Relaxed structures: Cr(110) on SrHfO3(001) (orthorhombic perovskite structure)

The metal film is strained to fit the substrate, and the learned potential PET-MAD placed it. DFT then relaxed the substrate's upper half and the film's two nearest planes, with the rest of the film rigid.

The substrate's slab alone (8 Hf, 24 O and 8 Sr atoms), relaxed in r2SCAN+rVV10:
40
Lattice="5.781 0 0 0 8.1393 0 0 0 29.2322" pbc="T T F"
O 3.882 4.115 5.5
O 3.882 8.093 5.5
O 0.201 2.034 6.038
Sr 2.749 2.035 6.189
Sr 2.731 6.104 6.349
Hf 5.54 0.048 6.476
Hf 5.539 4.021 6.476
O 0.145 6.104 6.472
O 1.655 0.17 7.608
O 1.655 3.899 7.608
O 4.643 0.25 8.194
O 4.643 3.819 8.194
O 3.046 6.104 8.876
Sr 0.161 2.034 9.342
Hf 2.835 4.086 9.261
Sr 5.63 6.104 9.324
Hf 2.835 8.123 9.261
O 2.79 2.035 9.633
O 1.257 4.371 10.546
O 1.257 7.838 10.546
O 4.138 4.354 10.942
O 4.138 7.855 10.942
O 5.692 2.035 11.835
Sr 3.054 2.035 12.122
Sr 2.739 6.104 12.148
Hf 5.729 4.083 12.213
Hf 5.729 8.126 12.213
O 0.154 6.104 12.589
O 1.761 0.246 13.274
O 1.761 3.824 13.274
O 4.559 0.173 13.871
O 4.559 3.896 13.871
Hf 2.656 0.048 14.993
Hf 2.656 4.021 14.993
O 3.042 6.104 14.992
Sr 5.629 6.104 15.121
Sr 5.644 2.035 15.298
O 3.095 2.035 15.433
O 1.001 4.117 15.972
O 1.001 8.092 15.972

The strained film alone (32 Cr atoms), relaxed in r2SCAN+rVV10:
32
Lattice="5.781 0 0 0 8.1393 0 0 0 29.2322" pbc="T T F"
Cr 0.619 1.868 17.961
Cr 3.51 1.868 17.961
Cr 2.065 3.903 17.961
Cr 4.955 3.903 17.961
Cr 0.619 5.938 17.961
Cr 3.51 5.938 17.961
Cr 2.065 7.973 17.961
Cr 4.955 7.973 17.961
Cr 2.062 1.868 20.059
Cr 4.953 1.868 20.059
Cr 0.617 3.903 20.059
Cr 3.507 3.903 20.059
Cr 2.062 5.938 20.059
Cr 4.953 5.938 20.059
Cr 0.617 7.973 20.059
Cr 3.507 7.973 20.059
Cr 0.616 1.868 22.162
Cr 3.507 1.868 22.162
Cr 2.062 3.903 22.162
Cr 4.952 3.903 22.162
Cr 0.616 5.938 22.162
Cr 3.507 5.938 22.162
Cr 2.062 7.972 22.162
Cr 4.952 7.972 22.162
Cr 2.062 1.868 24.244
Cr 4.952 1.868 24.244
Cr 0.616 3.903 24.245
Cr 3.507 3.903 24.245
Cr 2.062 5.938 24.244
Cr 4.952 5.938 24.244
Cr 0.616 7.972 24.245
Cr 3.507 7.972 24.245
